Relaxed structures: amorphous Al43Si31La26 oxide

A learned potential made each cell by melting and quenching, and DFT then relaxed it at 0 K.

A cell of the glass, with its volume free (Al16La10O63Si12), relaxed in r2SCAN+rVV10:
101
Lattice="11.0538 0 0 0 11.0538 0 0 0 11.0538" pbc="T T T"
Al 4.28 4.716 0.143
O 9.924 5.917 0.119
Si 4.87 9.578 0.138
O 7.306 7.007 0.262
O 6.359 10.174 0.288
O 3.583 10.576 0.265
O 1.27 0.917 0.503
O 2.853 6.005 0.498
O 1.527 8.928 0.596
La 10.066 1.03 0.809
Si 1.856 4.773 0.855
O 7.651 2.317 1.042
O 9.146 9.585 1.029
O 4.695 8.269 1.122
O 2.913 3.612 1.164
Al 1.916 10.546 1.295
O 5.224 5.487 1.495
Al 6.178 7.259 1.603
Al 7.459 9.887 1.607
Al 10.277 5.859 1.838
O 0.915 5.43 2.008
O 5.45 1.135 2.254
O 7.993 0.267 2.422
Si 7.016 1.57 2.362
La 2.126 7.521 2.355
O 10.176 7.48 2.421
O 0.275 10.326 2.503
O 6.993 8.544 2.575
Al 9.966 9.214 2.639
O 10.803 2.25 2.775
O 2.841 10.794 2.781
O 9.578 4.761 3.014
Si 4.981 5.449 3.117
Al 4.25 0.612 3.387
O 6.25 6.435 3.399
O 3.684 6.261 3.643
O 7.277 2.414 3.677
Si 10.423 3.501 3.701
O 4.987 4.062 3.923
O 9.142 9.25 4.226
La 1.162 0.587 4.307
La 8.384 6.88 4.374
O 3.331 1.709 4.487
O 0.715 4.125 4.452
O 2.468 8.543 4.598
O 4.979 10.756 4.75
Al 6.294 3.26 4.765
La 4.848 8.395 4.85
O 0.383 7.074 4.918
O 9.575 2.946 4.991
O 7.384 4.505 5.347
Al 0.287 5.443 5.55
Si 1.206 8.348 5.581
O 0.287 9.697 5.553
La 3.219 3.906 5.689
Al 9.617 9.634 5.886
Al 4.23 0.857 6.012
O 5.545 2.202 5.952
Si 8.774 3.973 5.981
O 9.664 5.339 6.031
O 6.783 7.449 6.032
O 2.633 10.952 6.235
O 1.459 5.208 6.796
O 9.069 8.253 6.838
O 9.225 10.98 6.946
O 4.395 8.603 7.044
O 0.52 1.134 7.224
O 3.1 2.113 7.231
O 4.46 5.062 7.195
O 1.407 8.035 7.163
La 7.162 1.018 7.296
O 8.438 3.106 7.284
Si 2.086 0.848 7.435
Si 7.567 7.911 7.358
O 5.02 0.06 7.602
Al 1.548 6.473 7.942
O 6.846 9.309 7.938
Si 5.19 9.544 8.031
Al 10.366 0.377 8.292
Si 4.065 5.425 8.699
O 7.735 6.935 8.654
O 3.051 6.709 8.758
O 2.319 0.227 8.904
O 10.047 4.322 8.929
Al 8.785 3.102 9.027
O 0.347 6.572 9.249
O 10.675 9.928 9.237
O 7.244 1.949 9.308
La 2.104 9.067 9.426
O 9.785 1.599 9.452
O 3.35 4.232 9.56
O 4.712 9.191 9.565
O 5.277 5.724 9.806
Si 10.802 5.208 9.97
Al 7.027 5.928 9.956
O 7.682 4.291 10.051
La 9.445 8.217 10.184
La 3.142 1.938 10.44
Al 6.773 2.891 10.699
O 0.83 4.258 10.744
O 5.133 3.134 11.03

A cell of the glass, with its volume free (Al16La10O61Si11), relaxed in r2SCAN+rVV10:
98
Lattice="10.7195 0 0 0 10.7195 0 0 0 10.7195" pbc="T T T"
O 8.906 9.781 0.018
O 9.796 1.322 0.073
O 9.468 7.187 0.168
La 5.412 5.131 0.263
O 3.823 9.626 0.306
O 10.091 4.663 0.472
O 5.913 8.164 0.892
Al 10.458 10.56 0.893
Si 2.024 5.687 1.052
O 1.387 0.623 1.291
O 3.506 6.305 1.275
O 7.454 1.401 1.453
O 4.744 3.355 1.474
Al 9.985 6.134 1.504
La 5.001 1.062 1.558
La 10.691 2.905 1.677
O 2.047 4.166 1.788
O 0.919 6.549 1.857
O 7.634 3.978 2.139
La 7.838 8.927 2.39
O 5.907 5.876 2.532
O 8.504 6.436 2.476
O 9.822 10.306 2.48
Al 3.446 3.471 2.616
Si 7.587 2.442 2.705
La 4.353 7.823 2.83
Al 1.919 0.616 2.97
O 3.197 1.772 3.04
Si 7.36 5.383 3.035
O 5.41 10.152 3.239
O 9.022 2.218 3.416
O 6.314 2.089 3.635
O 2 9.722 3.598
O 0.612 1.43 3.806
O 10.377 5.132 3.909
Al 9.576 0.547 3.978
O 0.103 7.869 3.971
O 3.843 4.31 4.102
O 6.573 7.822 4.085
O 7.945 10.588 4.216
Si 0.441 6.378 4.549
Al 6.27 0.306 4.593
O 7.475 4.882 4.588
Si 0.865 9.174 4.644
O 2.067 6.141 4.712
O 10.349 10.115 5.157
O 1.632 3.626 5.342
Si 2.765 4.756 5.262
Al 0.943 2.071 5.404
O 4.282 7.921 5.417
Si 5.896 8.12 5.51
La 5.709 3.641 5.652
O 5.744 1.381 5.945
O 1.575 8.705 5.979
O 6.327 9.618 5.967
O 10.073 2.166 6.114
La 9.419 4.343 6.071
O 10.57 6.52 6.117
O 1.698 0.931 6.449
O 3.766 4.899 6.539
O 6.523 7.157 6.641
Al 3.096 8.374 6.684
La 8.826 8.625 6.68
O 3.731 9.978 7.177
O 7.398 3.654 7.367
Si 2.741 0.457 7.561
O 1.475 4.964 7.815
Al 0.723 6.693 7.756
O 2.538 7.167 7.829
O 8.451 10.462 7.849
La 6.088 0.321 7.897
O 3.594 1.783 8.036
La 10.361 1.074 8.218
Al 3.236 5.449 8.253
O 10.501 8.256 8.31
Al 6.095 7.217 8.353
O 10.066 5.739 8.598
O 9.649 3.299 8.66
O 1.832 0.034 8.844
O 4.877 6.102 8.834
Si 8.02 3.394 8.855
O 7.74 7.286 8.882
O 5.426 8.769 8.934
Al 0.497 4.448 9.284
O 7.479 1.947 9.405
Si 2.98 2.565 9.422
O 3.756 3.972 9.383
O 1.351 2.805 9.481
Al 8.739 6.1 9.65
O 7.653 4.669 9.819
Al 10.074 8.577 9.985
O 1.689 5.546 10.205
O 3.341 1.421 10.525
Si 5.342 9.192 10.499
O 6.288 10.567 10.496
Al 8.028 0.706 10.631
Al 2.286 10.527 10.573
O 0.749 9.403 10.704

A cell of the glass, with its volume free (Al16La10O63Si12), relaxed in r2SCAN+rVV10:
101
Lattice="10.9577 0 0 0 10.9577 0 0 0 10.9577" pbc="T T T"
O 8.923 0.478 0.212
O 6.281 7.053 0.199
La 4.354 8.506 0.223
O 10.76 2.336 0.257
Si 0.972 8.107 0.357
O 10.747 7.105 0.656
La 1.824 0.337 0.786
O 8.024 2.798 0.802
Al 0.929 3.567 0.801
Si 7.721 10.595 0.923
Al 9.935 5.645 1.22
O 5.993 4.695 1.271
O 3.954 10.788 1.358
O 1.888 8.752 1.543
O 8.383 9.204 1.509
Al 3.812 3.424 1.56
O 2.191 2.657 1.654
Al 6.756 3.233 1.858
O 3.918 6.987 1.891
O 0.085 4.555 1.979
O 8.612 6.493 1.983
O 6.862 0.41 2.073
O 5.13 2.56 2.516
Al 5.231 10.826 2.498
O 3.497 4.616 2.829
La 6.568 6.427 2.815
O 5.454 9.131 2.987
Si 3.334 6.196 3.146
Al 9.211 8.858 3.099
O 1.012 10.834 3.146
O 9.977 2.304 3.249
Al 1.318 9.026 3.183
O 7.622 3.767 3.278
O 10.778 8.284 3.436
O 9.189 10.567 3.621
Al 10.515 0.713 3.837
O 1.86 6.3 3.811
O 4.985 0.617 4.134
Si 4.703 2.268 4.125
Si 8.786 3.032 4.107
La 1.256 3.928 4.079
O 3.088 2.311 4.326
O 7.995 8.225 4.255
Al 4.436 8.571 4.284
O 2.704 9.03 4.324
O 4.329 6.794 4.359
O 9.599 4.16 5.005
La 7.311 10.709 5.012
O 8.228 1.935 5.175
O 5.519 3.065 5.209
La 2.419 0.325 5.258
O 0.365 1.308 5.307
O 6.947 6.089 5.319
Si 7.947 7.309 5.629
O 5.225 9.192 5.755
O 3.059 4.705 6.05
O 9.414 6.7 6.014
La 2.18 6.88 6.184
O 0.522 5.162 6.259
Si 9.869 5.166 6.29
O 9.29 10.52 6.43
La 5.436 4.769 6.765
O 7.504 8.323 6.817
La 9.665 1.761 7.129
O 4.757 6.925 7.188
Si 4.907 8.512 7.229
O 3.269 8.898 7.249
Al 2.283 4.093 7.512
O 2.409 0.299 7.62
O 1.072 2.838 7.617
O 9.101 4.525 7.571
Al 8.325 9.668 7.587
O 7.241 0.067 7.85
O 0.941 9.058 8.059
O 3.785 3.356 8.275
Si 2.388 9.751 8.309
O 2.11 5.64 8.38
Al 1.477 1.471 8.564
O 5.416 9.198 8.6
O 0.011 0.588 8.899
O 9.163 9.109 8.976
Al 10.724 9.831 9.111
Al 6.076 10.784 9.119
O 6.755 4.858 9.24
O 5.064 1.206 9.292
Al 8.459 4.355 9.257
O 8.87 2.612 9.378
Si 4.025 2.389 9.581
O 2.858 9.888 9.826
O 2.511 1.798 9.92
Si 2.542 5.826 9.93
O 4.141 5.943 10.099
O 2.07 7.348 10.37
O 9.243 5.272 10.539
Al 5.733 5.394 10.608
La 8.383 7.604 10.629
O 0.277 9.456 10.735
O 6.684 10.124 10.693
O 1.838 4.679 10.789
Si 9.176 2.08 10.908
O 4.448 3.245 10.888

A cell of the glass, with its volume free (Al17La9O63Si12), relaxed in r2SCAN+rVV10:
101
Lattice="10.9915 0 0 0 10.9915 0 0 0 10.9915" pbc="T T T"
Si 0.2 7.607 0.115
Si 3.775 9.775 0.134
O 0.459 4.2 0.591
Si 2.069 4.267 0.932
O 7.392 6.311 0.91
La 8.664 10.223 0.888
La 1.46 0.84 0.976
O 4.084 0.118 1.083
O 3.587 8.539 1.133
O 2.698 2.798 1.224
O 0.911 7.37 1.537
O 6.187 3.884 1.576
O 10.406 0.824 1.844
O 8.105 1.744 1.832
Al 6.452 5.522 2.146
O 9.282 8.452 2.137
Al 2.192 8.37 2.226
O 2.304 5.099 2.333
O 6.288 10.048 2.37
Si 5.051 0.072 2.455
La 10.075 5.616 2.464
Al 6.782 2.61 2.599
O 4.879 6.113 2.583
O 1.486 9.916 2.637
O 5.308 1.658 2.694
Si 9.462 1.832 2.735
O 10.186 3.247 3.086
Si 3.437 5.87 3.236
O 7.775 5.804 3.307
O 2.819 7.368 3.555
Al 9.57 8.331 3.836
O 4.148 10.645 3.753
O 7.436 3.21 4.014
O 9.157 1.139 4.183
O 10.671 6.984 4.15
Al 0.877 10.377 4.237
La 5.504 8.74 4.421
O 1.311 1.086 4.507
O 10.133 9.829 4.541
O 3.499 5.109 4.69
O 8.073 7.939 4.737
Si 7.619 6.385 4.827
La 3.628 1.754 4.855
O 6.014 6.505 5.072
Al 8.88 10.844 5.352
O 1.601 9.385 5.51
La 10.581 2.559 5.564
Al 7.449 3.725 5.614
O 7.17 10.407 5.571
La 1.503 6.842 5.775
O 5.663 3.846 5.872
O 8.196 5.322 5.853
Al 4.715 5.691 5.911
O 0.461 4.681 5.999
O 5.394 1.271 6.145
O 3.868 7.219 6.295
O 4.878 9.685 6.578
Si 6.001 10.876 6.634
O 8.415 2.805 6.701
O 9.607 0.438 6.822
O 2.725 0.665 7.049
Al 1.926 10.117 7.036
O 3.601 3.027 7.203
Si 5.145 3.517 7.398
O 1.145 2.619 7.659
Al 0.768 4.364 7.699
O 5 5.164 7.659
Al 4.315 8.271 7.698
O 6.092 7.819 7.947
Si 2.587 1.972 8.014
O 1.905 5.621 8.032
O 9.056 8.838 7.955
O 2.662 8.907 8.079
O 0.578 10.159 8.206
Al 9.816 10.374 8.232
O 6.602 10.954 8.153
O 5.938 2.808 8.571
Al 7.682 8.157 8.684
O 10.415 4.202 8.78
La 8.359 2.245 8.852
Al 5.676 6.281 8.882
O 4.127 7.091 9.207
O 7.619 6.457 9.264
Al 1.369 9.149 9.414
Al 2.66 6.211 9.479
O 9.351 0.365 9.637
O 2.984 1.859 9.555
Si 6.297 10.525 9.705
O 4.811 9.837 9.878
O 1.425 7.413 9.975
O 7.305 9.287 10.057
O 5.912 4.994 10.15
Al 10.241 4.743 10.367
O 2.306 10.136 10.536
O 6.495 0.85 10.599
O 8.54 4.25 10.627
Si 7.433 5.461 10.56
O 10.826 9.11 10.641
O 2.873 4.938 10.688
La 4.865 2.773 10.82
O 10.126 6.408 10.925

A cell of the glass, with its volume free (Al16La10O63Si12), relaxed in r2SCAN+rVV10:
101
Lattice="11.2982 0 0 0 11.2982 0 0 0 11.2982" pbc="T T T"
O 6.603 10.796 0.121
O 0.913 2.933 0.207
La 0.72 8.197 0.417
La 5.815 8.423 0.475
O 4.014 6.973 0.747
O 9.361 9.151 0.72
Si 6.433 3.212 0.922
O 6.792 4.753 0.95
La 3.02 2.196 0.965
O 7.645 2.185 1
Si 9.958 10.693 1.015
O 10.174 6.837 1.098
O 2.605 9.689 1.082
Al 7.362 0.474 1.353
La 10.927 4.676 1.383
O 1.548 6.308 1.546
O 0.142 10.391 1.631
O 7.604 7.282 1.839
Si 9.126 7.885 1.764
Si 3.137 6.301 1.889
O 8.945 0.085 2.06
O 5.271 2.91 2.068
O 3.527 4.712 2.184
Al 7.292 5.608 2.363
Al 1.744 10.625 2.361
O 2.387 0.919 2.672
O 8.833 4.91 2.807
O 6.503 0.519 2.866
O 5.276 9.116 2.871
Si 4.742 4.089 3.104
O 0.456 3.671 3.157
O 9.538 8.394 3.207
O 3.455 7.072 3.337
O 5.913 5.16 3.438
Al 3.722 9.009 3.734
O 1.999 9.511 3.699
Al 5.789 10.553 3.759
O 10.902 1.341 4.226
La 8.315 1.239 4.456
Si 11.243 2.914 4.46
O 4.183 3.456 4.461
Al 9.228 5.119 4.488
O 4.215 10.739 4.503
O 10.418 6.374 4.69
Al 10.165 8.33 4.797
O 9.841 3.558 5.021
Al 3.398 6.631 5.058
O 6.925 10.595 5.142
O 10.154 10.109 5.172
La 3.286 1.333 5.311
O 1.933 5.692 5.319
O 7.838 5.827 5.261
O 6.894 2.51 5.4
Al 11.142 0.223 5.546
O 3.407 8.388 5.451
O 1.088 2.936 5.64
O 0.536 8.207 5.553
Al 1.873 9.363 5.653
Al 0.447 6.509 5.754
O 1.505 11.104 5.838
La 6.02 4.41 6.068
O 4.523 6.205 6.276
O 9.187 8.169 6.344
Al 7.767 7.146 6.403
O 6.478 8.341 6.357
Al 1.578 4.37 6.489
Si 6.685 9.944 6.606
O 9.929 0.62 6.769
Al 9.552 9.934 6.9
O 3.035 3.968 7.229
O 0.35 5.512 7.245
O 5.317 10.292 7.4
O 2.096 8.983 7.514
O 7.943 10.311 7.571
O 7.152 6.186 7.733
O 3.917 1.567 7.849
La 4.461 8.08 7.763
O 10.844 9.816 8.097
Si 3.665 3.058 8.374
O 5.192 3.751 8.51
Si 0.894 9.1 8.608
O 7.235 1.978 8.942
O 0.188 2.629 8.88
Al 11.062 6.05 8.877
La 9.654 1.22 8.961
O 9.373 6.213 9.154
O 0.534 7.607 9.23
Si 7.758 6.11 9.254
La 5.505 0.215 9.439
Si 6.471 3.3 9.445
O 7.486 4.513 9.639
O 2.716 3.285 9.709
Si 1.05 3.427 9.96
O 0.536 4.985 10.042
O 4.341 9.337 9.952
O 1.482 9.822 9.951
O 6.949 7.185 10.125
Al 3.01 10.21 10.749
O 3.561 0.561 10.773
O 5.627 2.871 10.813
O 9.984 0.161 10.907

A cell of the glass, with its volume free (Al16La10O61Si11), relaxed in r2SCAN+rVV10:
98
Lattice="11.0708 0 0 0 11.0708 0 0 0 11.0708" pbc="T T T"
O 1.27 10.059 0.25
O 8.552 6.753 0.601
O 10.854 1.171 0.829
O 8.944 3.439 0.837
La 10.36 5.11 0.846
O 7.273 10.031 1.152
O 5.537 7.452 1.31
O 2.909 8.342 1.408
O 3.174 5.703 1.484
O 0.69 6.959 1.479
Si 2.228 9.821 1.541
O 3.462 10.888 1.518
O 5.239 1.535 1.595
Al 7.164 6.874 1.676
La 6.852 3.233 1.866
Si 2.229 6.954 1.919
O 9.684 9.468 1.88
O 2.725 2.306 2.031
Si 3.881 1.181 2.357
Si 8.122 9.524 2.437
O 0.342 3.573 2.688
O 6.75 5.507 2.682
O 7.772 7.99 2.94
O 1.414 9.942 2.932
La 10.343 0.672 2.977
Si 1.73 2.835 3.203
O 2.216 6.991 3.569
La 10.871 8.114 3.614
O 5.16 3.471 3.683
O 8.823 3.78 3.777
La 4.374 5.421 3.75
O 10.141 5.953 3.794
O 8.266 10.391 3.811
O 4.046 0.918 3.958
O 1.219 1.518 4.021
O 2.466 3.917 4.122
Al 10.555 4.294 4.079
O 6.964 1.891 4.17
La 7.864 6.101 4.664
Al 5.153 2.104 4.813
Si 8.133 2.727 4.859
O 10.707 10.223 4.871
O 9.468 1.849 5.17
Al 2.373 7.153 5.341
O 5.664 6.908 5.358
Al 9.03 10.059 5.423
La 1.96 10.814 5.408
O 3.52 8.504 5.517
O 0.344 3.804 5.571
O 9.016 8.218 5.737
O 2.945 5.646 5.927
O 0.86 7.708 5.933
O 7.583 3.783 5.984
Al 2.309 3.981 5.966
O 3.828 2.931 6.093
Si 5.012 8.194 6.089
O 6.012 9.444 6.144
O 5.647 1.237 6.356
Al 10.596 2.425 6.406
O 8.315 10.939 6.68
O 0.564 1.105 6.827
Al 6.624 10.953 6.854
O 8.775 5.943 7.007
Si 9.018 7.545 7.25
Al 4.369 1.868 7.414
O 3.076 0.68 7.512
Al 8.347 4.271 7.516
O 9.631 3.087 7.693
Al 0.809 7.415 7.699
O 1.746 3.313 7.846
O 4.829 7.986 7.784
Al 1.663 1.499 8.121
O 7.829 8.165 8.103
O 1.035 5.78 8.19
O 10.267 7.864 8.226
O 2.006 8.42 8.396
Al 6.292 8.804 8.455
O 6.271 10.545 8.559
O 7.405 4.052 8.923
O 4.918 2.283 8.993
Si 1.293 4.446 9.031
Al 3.505 8.09 9.028
O 1.111 1.133 9.686
Al 6.099 3.298 9.78
O 11.04 4.059 9.92
La 9.3 2.252 9.977
O 10.036 10.718 10.023
O 2.528 4.55 10.053
O 6.489 8.269 10.145
O 4.164 6.776 10.163
O 4.204 9.179 10.296
La 8.956 8.747 10.454
Si 0.334 0.189 10.734
La 5.563 0.223 10.742
O 7.017 2.009 10.654
Si 5.106 7.933 10.937
Al 3.832 5.163 10.958
O 5.34 4.289 11.052
